Relaxed structures from a DFT study of W on Co's site at the prismatic ⟨a⟩ edge dislocation in Co (P63/mmc)

They can include metastable forms and reference structures, such as a clean host or a free molecule. Learned potentials proposed many of the starting structures, and made any amorphous part.

The defect in the dipole's cell (Co647W, net moment 1068.3 μB), relaxed in RPBE with the first 420 atoms held:
648
Lattice="34.2018 0 0 1.196 26.1624 0 0 0 8.156" pbc="T T T"
Co 30.947 1.248 0.001
Co 15.282 1.448 0.001
Co 33.582 1.363 0.001
Co 2.027 1.491 0.001
Co 4.681 1.609 0.001
Co 12.645 1.569 0.001
Co 7.336 1.68 0.001
Co 10.004 1.654 0.001
Co 27.003 3.29 0.001
Co 29.584 3.343 0.001
Co 19.279 3.416 0.001
Co 32.184 3.433 0.001
Co 0.604 3.548 0.001
Co 16.681 3.523 0.001
Co 14.055 3.643 0.001
Co 3.256 3.677 0.001
Co 5.948 3.788 0.001
Co 8.689 3.794 0.001
Co 11.393 3.764 0.001
Co 20.625 5.539 0.001
Co 23.17 5.476 0.001
Co 25.712 5.454 0
Co 28.258 5.478 0
Co 30.814 5.542 0
Co 18.069 5.632 0.001
Co 33.387 5.639 0
Co 15.489 5.74 0.001
Co 1.791 5.756 0
Co 4.462 5.893 0
Co 12.86 5.859 0.001
Co 7.307 5.96 0.001
Co 10.089 5.976 0.001
Co 24.451 7.643 0
Co 26.961 7.641 0
Co 21.945 7.691 0.001
Co 29.471 7.686 0
Co 19.448 7.778 0.001
Co 31.973 7.774 0
Co 16.964 7.889 0.001
Co 34.456 7.896 0.001
Co 14.511 8.026 0.001
Co 2.693 8.055 0.001
Co 12.108 8.194 0.001
Co 5.075 8.252 0.001
Co 7.418 8.374 0.002
Co 9.756 8.363 0.001
Co 25.699 9.824 0
Co 28.177 9.848 0
Co 20.755 9.941 0.001
Co 23.222 9.857 0
Co 30.647 9.928 0
Co 33.101 10.05 0.001
Co 18.301 10.056 0.001
Co 1.332 10.203 0.001
Co 15.864 10.191 0.001
Co 13.442 10.341 0.001
Co 3.75 10.373 0.001
Co 6.172 10.517 0.001
Co 11.025 10.488 0.001
Co 8.597 10.565 0.001
Co 31.811 12.207 0.001
Co 17.148 12.363 0.001
Co 34.24 12.359 0.001
Co 2.466 12.515 0.001
Co 14.72 12.501 0.001
Co 4.905 12.645 0.001
Co 12.286 12.629 0.001
Co 7.365 12.718 0.001
Co 9.833 12.71 0.001
Co 32.974 14.515 0.001
Co 1.202 14.665 0.001
Co 3.648 14.791 0.001
Co 13.531 14.785 0.001
Co 6.114 14.875 0.001
Co 8.594 14.902 0.001
Co 11.071 14.87 0.001
Co 34.119 16.813 0.001
Co 2.369 16.935 0.001
Co 4.845 17.024 0.001
Co 12.322 17.026 0.001
Co 7.337 17.072 0.001
Co 9.833 17.072 0.001
Co 1.031 19.062 0.001
Co 3.535 19.158 0.001
Co 6.054 19.223 0.001
Co 8.577 19.248 0.001
Co 11.097 19.229 0.001
Co 13.61 19.169 0.001
Co 2.163 21.256 0.001
Co 4.732 21.344 0.001
Co 7.291 21.399 0.001
Co 9.845 21.406 0.001
Co 12.396 21.365 0.001
Co 34.966 23.315 0.001
Co 3.377 23.429 0.001
Co 5.975 23.517 0.001
Co 11.141 23.542 0.001
Co 13.726 23.47 0.001
Co 8.561 23.56 0.001
Co 33.546 25.354 0.001
Co 1.986 25.481 0.001
Co 15.089 25.548 0.001
Co 4.62 25.599 0.001
Co 12.473 25.646 0.001
Co 7.243 25.683 0.001
Co 9.857 25.705 0.001
Co 32.291 0.679 2.04
Co 0.731 0.806 2.04
Co 3.376 0.924 2.04
Co 13.939 0.867 2.04
Co 6.025 1.021 2.04
Co 8.662 1.047 2.04
Co 11.309 0.97 2.04
Co 28.304 2.644 2.04
Co 30.901 2.732 2.04
Co 17.96 2.802 2.04
Co 33.513 2.845 2.04
Co 15.352 2.922 2.04
Co 1.942 2.969 2.04
Co 12.724 3.042 2.04
Co 4.597 3.087 2.04
Co 10.064 3.137 2.04
Co 7.308 3.195 2.04
Co 21.884 4.802 2.04
Co 24.435 4.759 2.039
Co 26.988 4.764 2.04
Co 29.547 4.817 2.04
Co 19.329 4.884 2.04
Co 32.116 4.905 2.04
Co 0.498 5.011 2.04
Co 16.766 4.986 2.04
Co 3.113 5.12 2.04
Co 14.178 5.092 2.04
Co 5.794 5.2 2.04
Co 8.76 5.176 2.04
Co 11.54 5.184 2.04
Co 23.183 6.936 2.039
Co 25.704 6.915 2.039
Co 28.227 6.94 2.039
Co 20.671 6.998 2.04
Co 30.746 7.003 2.039
Co 18.172 7.089 2.04
Co 33.251 7.098 2.04
Co 1.523 7.213 2.04
Co 15.695 7.195 2.04
Co 3.937 7.349 2.04
Co 13.263 7.314 2.04
Co 10.896 7.438 2.04
Co 6.281 7.463 2.041
Co 8.582 7.479 2.041
Co 21.96 9.141 2.04
Co 24.448 9.093 2.039
Co 26.944 9.091 2.039
Co 29.437 9.137 2.039
Co 19.489 9.227 2.04
Co 31.914 9.225 2.04
Co 17.037 9.339 2.04
Co 34.367 9.346 2.04
Co 2.593 9.495 2.04
Co 14.605 9.47 2.04
Co 12.192 9.616 2.04
Co 5.001 9.655 2.04
Co 9.791 9.741 2.04
Co 7.399 9.761 2.041
Co 30.635 11.369 2.039
Co 18.31 11.501 2.04
Co 33.081 11.494 2.04
Co 1.31 11.644 2.04
Co 15.879 11.634 2.04
Co 3.734 11.798 2.04
Co 13.454 11.774 2.04
Co 6.161 11.919 2.04
Co 11.028 11.897 2.04
Co 8.596 11.958 2.04
Co 31.818 13.644 2.04
Co 34.246 13.8 2.04
Co 14.705 13.942 2.04
Co 2.472 13.952 2.04
Co 4.911 14.076 2.04
Co 7.362 14.142 2.04
Co 9.819 14.136 2.04
Co 12.267 14.062 2.04
Co 1.183 16.109 2.04
Co 3.635 16.233 2.04
Co 13.528 16.227 2.04
Co 6.105 16.314 2.04
Co 8.584 16.34 2.04
Co 11.061 16.309 2.04
Co 2.308 18.386 2.04
Co 4.811 18.475 2.04
Co 7.321 18.523 2.04
Co 9.83 18.522 2.04
Co 12.336 18.475 2.04
Co 35.093 20.521 2.04
Co 3.465 20.619 2.04
Co 13.654 20.628 2.04
Co 6.022 20.685 2.04
Co 8.568 20.71 2.04
Co 11.11 20.689 2.04
Co 2.094 22.727 2.04
Co 4.695 22.818 2.04
Co 12.416 22.836 2.04
Co 7.276 22.873 2.04
Co 9.846 22.879 2.04
Co 34.897 24.797 2.04
Co 3.33 24.912 2.04
Co 5.953 25.005 2.04
Co 8.555 25.049 2.04
Co 11.148 25.03 2.04
Co 13.756 24.95 2.04
Co 30.947 1.248 4.079
Co 15.282 1.448 4.079
Co 33.582 1.363 4.079
Co 2.027 1.491 4.079
Co 4.681 1.609 4.079
Co 12.645 1.569 4.079
Co 7.336 1.68 4.079
Co 10.004 1.654 4.079
Co 27.003 3.29 4.079
Co 29.584 3.343 4.079
Co 19.279 3.416 4.079
Co 32.184 3.433 4.079
Co 0.604 3.548 4.078
Co 16.681 3.523 4.079
Co 14.055 3.643 4.079
Co 3.256 3.677 4.079
Co 5.948 3.788 4.079
Co 8.689 3.794 4.079
Co 11.393 3.764 4.079
Co 20.625 5.539 4.079
Co 23.17 5.476 4.079
Co 25.712 5.454 4.078
Co 28.258 5.478 4.078
Co 30.814 5.542 4.078
Co 18.069 5.632 4.079
Co 33.387 5.639 4.078
Co 15.489 5.74 4.079
Co 1.791 5.756 4.078
Co 4.462 5.893 4.078
Co 12.86 5.859 4.079
Co 7.307 5.96 4.079
Co 10.089 5.976 4.079
Co 24.451 7.643 4.078
Co 26.961 7.641 4.078
Co 21.945 7.691 4.079
Co 29.471 7.686 4.078
Co 19.448 7.778 4.079
Co 31.973 7.774 4.078
Co 16.964 7.889 4.079
Co 34.456 7.897 4.079
Co 14.511 8.026 4.079
Co 2.693 8.055 4.079
Co 12.108 8.194 4.079
Co 5.075 8.252 4.079
Co 7.418 8.374 4.08
Co 9.756 8.363 4.079
Co 25.699 9.824 4.078
Co 28.177 9.848 4.078
Co 20.755 9.941 4.079
Co 23.222 9.857 4.078
Co 30.647 9.928 4.078
Co 33.101 10.05 4.079
Co 18.301 10.056 4.079
Co 1.332 10.203 4.079
Co 15.864 10.191 4.079
Co 13.442 10.341 4.079
Co 3.75 10.373 4.079
Co 6.172 10.517 4.079
Co 11.025 10.488 4.079
Co 8.597 10.565 4.079
Co 31.811 12.207 4.079
Co 17.148 12.363 4.079
Co 34.24 12.359 4.079
Co 2.466 12.515 4.079
Co 14.72 12.501 4.079
Co 4.905 12.645 4.079
Co 12.286 12.629 4.079
Co 7.365 12.718 4.079
Co 9.833 12.71 4.079
Co 32.974 14.515 4.079
Co 1.202 14.665 4.079
Co 3.648 14.791 4.079
Co 13.531 14.785 4.079
Co 6.114 14.875 4.079
Co 8.594 14.902 4.079
Co 11.071 14.87 4.079
Co 34.119 16.813 4.079
Co 2.369 16.935 4.079
Co 4.845 17.024 4.079
Co 12.322 17.026 4.079
Co 7.337 17.072 4.079
Co 9.833 17.072 4.079
Co 1.031 19.062 4.079
Co 3.535 19.158 4.079
Co 6.054 19.223 4.079
Co 8.577 19.248 4.079
Co 11.097 19.229 4.079
Co 13.61 19.169 4.079
Co 2.163 21.256 4.079
Co 4.732 21.344 4.079
Co 7.291 21.399 4.079
Co 9.845 21.406 4.079
Co 12.396 21.365 4.079
Co 34.966 23.315 4.079
Co 3.377 23.429 4.079
Co 5.975 23.517 4.079
Co 11.141 23.542 4.079
Co 13.726 23.47 4.079
Co 8.561 23.56 4.079
Co 33.546 25.354 4.079
Co 1.986 25.481 4.079
Co 15.089 25.548 4.079
Co 4.62 25.599 4.079
Co 12.473 25.646 4.079
Co 7.243 25.683 4.079
Co 9.857 25.705 4.079
Co 32.291 0.679 6.118
Co 0.731 0.806 6.118
Co 3.376 0.924 6.118
Co 13.939 0.867 6.118
Co 6.025 1.021 6.118
Co 8.662 1.047 6.118
Co 11.309 0.97 6.118
Co 28.304 2.644 6.118
Co 30.901 2.732 6.118
Co 17.96 2.802 6.118
Co 33.513 2.845 6.118
Co 15.352 2.922 6.118
Co 1.942 2.969 6.118
Co 12.724 3.042 6.118
Co 4.597 3.087 6.118
Co 10.064 3.137 6.118
Co 7.308 3.195 6.118
Co 21.884 4.802 6.118
Co 24.435 4.759 6.117
Co 26.988 4.764 6.118
Co 29.547 4.817 6.118
Co 19.329 4.884 6.118
Co 32.116 4.905 6.118
Co 0.498 5.011 6.118
Co 16.766 4.986 6.118
Co 3.113 5.12 6.118
Co 14.178 5.092 6.118
Co 5.794 5.2 6.118
Co 8.76 5.176 6.118
Co 11.54 5.184 6.118
Co 23.183 6.936 6.117
Co 25.704 6.915 6.117
Co 28.227 6.94 6.117
Co 20.671 6.998 6.118
Co 30.746 7.003 6.117
Co 18.172 7.089 6.118
Co 33.251 7.098 6.118
Co 1.523 7.213 6.118
Co 15.695 7.195 6.118
Co 3.937 7.349 6.118
Co 13.263 7.314 6.118
Co 10.896 7.438 6.118
Co 6.281 7.463 6.119
Co 8.582 7.479 6.119
Co 21.96 9.141 6.118
Co 24.448 9.093 6.117
Co 26.944 9.091 6.117
Co 29.437 9.137 6.117
Co 19.489 9.227 6.118
Co 31.914 9.225 6.118
Co 17.037 9.339 6.118
Co 34.367 9.346 6.118
Co 2.593 9.495 6.118
Co 14.605 9.47 6.118
Co 12.192 9.616 6.118
Co 5.001 9.655 6.118
Co 9.791 9.741 6.118
Co 7.399 9.761 6.119
Co 30.635 11.369 6.117
Co 18.31 11.501 6.118
Co 33.081 11.494 6.118
Co 1.31 11.644 6.118
Co 15.879 11.634 6.118
Co 3.734 11.798 6.118
Co 13.454 11.774 6.118
Co 6.161 11.919 6.118
Co 11.028 11.897 6.118
Co 8.596 11.958 6.118
Co 31.818 13.644 6.118
Co 34.246 13.8 6.118
Co 14.705 13.942 6.118
Co 2.472 13.952 6.118
Co 4.911 14.076 6.118
Co 7.362 14.142 6.118
Co 9.819 14.136 6.118
Co 12.267 14.062 6.118
Co 1.183 16.109 6.118
Co 3.635 16.233 6.118
Co 13.528 16.227 6.118
Co 6.105 16.314 6.118
Co 8.584 16.34 6.118
Co 11.061 16.309 6.118
Co 2.308 18.386 6.118
Co 4.811 18.475 6.118
Co 7.321 18.523 6.118
Co 9.83 18.522 6.118
Co 12.336 18.475 6.118
Co 35.093 20.521 6.118
Co 3.465 20.619 6.118
Co 13.654 20.628 6.118
Co 6.022 20.685 6.118
Co 8.568 20.71 6.118
Co 11.11 20.689 6.118
Co 2.094 22.727 6.118
Co 4.695 22.818 6.118
Co 12.416 22.836 6.118
Co 7.276 22.873 6.118
Co 9.846 22.879 6.118
Co 34.897 24.797 6.118
Co 3.33 24.912 6.118
Co 5.953 25.005 6.118
Co 8.555 25.049 6.118
Co 11.148 25.03 6.118
Co 13.756 24.95 6.118
Co 23.131 1.133 0.001
Co 25.723 1.115 0.001
Co 20.529 1.21 0.001
Co 28.333 1.164 0.002
Co 17.911 1.323 0.002
Co 21.862 3.329 0.001
Co 24.432 3.286 0.001
Co 24.465 12.025 0
Co 26.922 12.019 0
Co 22.015 12.1 0.001
Co 29.372 12.087 0
Co 19.578 12.223 0.001
Co 25.688 14.2 0
Co 28.121 14.247 -0.001
Co 23.253 14.259 0.002
Co 20.827 14.389 0
Co 30.549 14.365 0
Co 18.402 14.533 0.001
Co 15.972 14.668 0.001
Co 24.489 16.409 0.002
Co 29.279 16.511 0
Co 19.674 16.696 0.002
Co 31.689 16.666 0.001
Co 17.243 16.83 0.001
Co 14.793 16.941 0.001
Co 23.37 18.7 0.032
Co 27.987 18.705 0.004
Co 30.337 18.814 0
Co 21.008 18.85 0
Co 32.756 18.945 0.001
Co 18.581 18.974 0.001
Co 16.106 19.081 0.001
Co 22.74 20.967 0.009
Co 25.677 20.999 0.017
Co 28.499 20.974 0.003
Co 31.171 21.041 0.001
Co 20.104 21.077 0.002
Co 33.782 21.148 0.001
Co 17.514 21.183 0
Co 14.95 21.286 0.001
Co 27.014 23.011 0
Co 21.564 23.119 0.001
Co 29.697 23.086 0.003
Co 18.928 23.246 0.002
Co 32.34 23.193 0.001
Co 16.319 23.367 0.001
Co 25.62 25.115 0.002
Co 22.984 25.179 0.001
Co 28.274 25.162 0.002
Co 30.911 25.243 0.002
Co 20.345 25.296 0.002
Co 17.713 25.425 0.001
Co 21.81 0.511 2.04
Co 24.422 0.458 2.04
Co 27.04 0.487 2.04
Co 19.192 0.617 2.04
Co 29.661 0.565 2.04
Co 16.568 0.743 2.04
Co 23.137 2.621 2.04
Co 25.716 2.605 2.04
Co 20.553 2.693 2.04
Co 23.211 11.294 2.039
Co 25.69 11.261 2.039
Co 28.17 11.287 2.039
Co 20.751 11.38 2.04
Co 26.918 13.443 2.039
Co 21.993 13.533 2.04
Co 24.448 13.45 2.039
Co 29.377 13.518 2.039
Co 19.559 13.663 2.04
Co 17.133 13.805 2.04
Co 25.68 15.591 2.039
Co 28.106 15.648 2.039
Co 23.25 15.671 2.039
Co 20.833 15.819 2.04
Co 30.528 15.79 2.04
Co 18.413 15.976 2.04
Co 32.948 15.957 2.04
Co 15.979 16.113 2.04
Co 24.515 17.793 2.039
Co 26.85 17.779 2.039
Co 22.149 17.949 2.04
Co 29.195 17.916 2.04
Co 19.758 18.14 2.04
Co 31.581 18.106 2.04
Co 17.312 18.28 2.04
Co 34.025 18.263 2.04
Co 14.832 18.391 2.04
Co 24.233 20.205 2.041
Co 27.032 20.173 2.041
Co 21.42 20.291 2.039
Co 29.826 20.269 2.041
Co 18.792 20.43 2.04
Co 32.491 20.402 2.041
Co 16.21 20.538 2.04
Co 22.898 22.399 2.041
Co 25.624 22.382 2.041
Co 28.343 22.379 2.041
Co 20.232 22.52 2.04
Co 31.027 22.483 2.041
Co 17.599 22.646 2.04
Co 33.676 22.612 2.04
Co 15 22.753 2.04
Co 24.284 24.5 2.041
Co 26.958 24.497 2.04
Co 21.639 24.593 2.04
Co 29.607 24.558 2.041
Co 18.999 24.719 2.04
Co 32.254 24.67 2.04
Co 16.372 24.844 2.04
Co 23.369 18.699 4.047
Co 23.131 1.133 4.079
Co 25.723 1.115 4.079
Co 20.529 1.21 4.079
Co 28.333 1.164 4.078
Co 17.911 1.323 4.079
Co 21.862 3.329 4.079
Co 24.432 3.286 4.078
Co 24.465 12.025 4.078
Co 26.922 12.019 4.078
Co 22.015 12.1 4.078
Co 29.372 12.087 4.078
Co 19.578 12.223 4.079
Co 25.688 14.2 4.079
Co 28.121 14.247 4.079
Co 23.253 14.259 4.077
Co 20.827 14.389 4.08
Co 30.549 14.365 4.079
Co 18.402 14.533 4.079
Co 15.972 14.668 4.079
Co 24.488 16.409 4.077
Co 26.879 16.406 4.079
Co 22.084 16.542 4.085
Co 29.279 16.511 4.079
Co 19.673 16.696 4.078
Co 31.688 16.666 4.079
Co 17.243 16.83 4.079
Co 14.793 16.941 4.079
Co 25.678 18.682 4.08
Co 27.986 18.706 4.074
Co 30.337 18.814 4.081
Co 21.007 18.85 4.08
Co 32.756 18.945 4.079
Co 18.581 18.974 4.079
Co 16.106 19.081 4.079
Co 22.738 20.967 4.072
Co 25.682 21 4.065
Co 28.5 20.974 4.079
Co 31.171 21.041 4.08
Co 20.104 21.077 4.079
Co 33.782 21.148 4.079
Co 17.514 21.183 4.08
Co 14.95 21.286 4.079
Co 24.249 22.981 4.087
Co 27.015 23.012 4.081
Co 21.564 23.119 4.079
Co 29.698 23.086 4.078
Co 18.928 23.246 4.078
Co 32.34 23.193 4.079
Co 16.319 23.367 4.079
Co 25.62 25.115 4.079
Co 22.984 25.178 4.08
Co 28.275 25.162 4.079
Co 30.911 25.243 4.079
Co 20.345 25.296 4.079
Co 17.713 25.425 4.079
Co 21.81 0.515 6.118
Co 24.422 0.463 6.118
Co 27.043 0.492 6.118
Co 19.19 0.621 6.118
Co 29.662 0.565 6.118
Co 16.568 0.744 6.118
Co 23.137 2.623 6.118
Co 25.717 2.607 6.118
Co 20.553 2.695 6.118
Co 23.211 11.294 6.117
Co 25.69 11.261 6.117
Co 28.17 11.287 6.117
Co 20.75 11.379 6.118
Co 24.448 13.449 6.117
Co 26.92 13.442 6.117
Co 21.991 13.531 6.118
Co 29.377 13.519 6.117
Co 19.558 13.664 6.118
Co 17.133 13.805 6.118
Co 25.681 15.588 6.117
Co 23.246 15.66 6.117
Co 28.106 15.652 6.117
Co 20.83 15.824 6.118
Co 30.528 15.791 6.118
Co 18.412 15.977 6.118
Co 32.948 15.957 6.118
Co 15.978 16.113 6.118
Co 24.496 17.755 6.117
Co 26.837 17.788 6.117
Co 29.187 17.919 6.118
Co 22.158 17.972 6.118
Co 19.761 18.141 6.118
Co 31.578 18.105 6.118
Co 17.312 18.28 6.118
Co 34.024 18.263 6.118
Co 14.832 18.391 6.118
W 24.253 20.215 6.117
Co 27.049 20.184 6.119
Co 21.406 20.306 6.118
Co 29.825 20.273 6.119
Co 18.791 20.431 6.118
Co 32.493 20.402 6.118
Co 16.208 20.538 6.118
Co 22.879 22.42 6.118
Co 25.651 22.395 6.119
Co 28.351 22.389 6.119
Co 20.224 22.532 6.118
Co 31.027 22.484 6.119
Co 17.599 22.647 6.118
Co 33.676 22.612 6.118
Co 14.999 22.753 6.118
Co 24.287 24.509 6.118
Co 26.967 24.511 6.119
Co 21.632 24.605 6.118
Co 29.609 24.561 6.118
Co 18.997 24.722 6.118
Co 32.255 24.67 6.118
Co 16.371 24.844 6.118
Co 26.879 16.405 8.155
Co 22.085 16.542 8.151
Co 25.679 18.68 8.153
Co 24.248 22.983 8.15
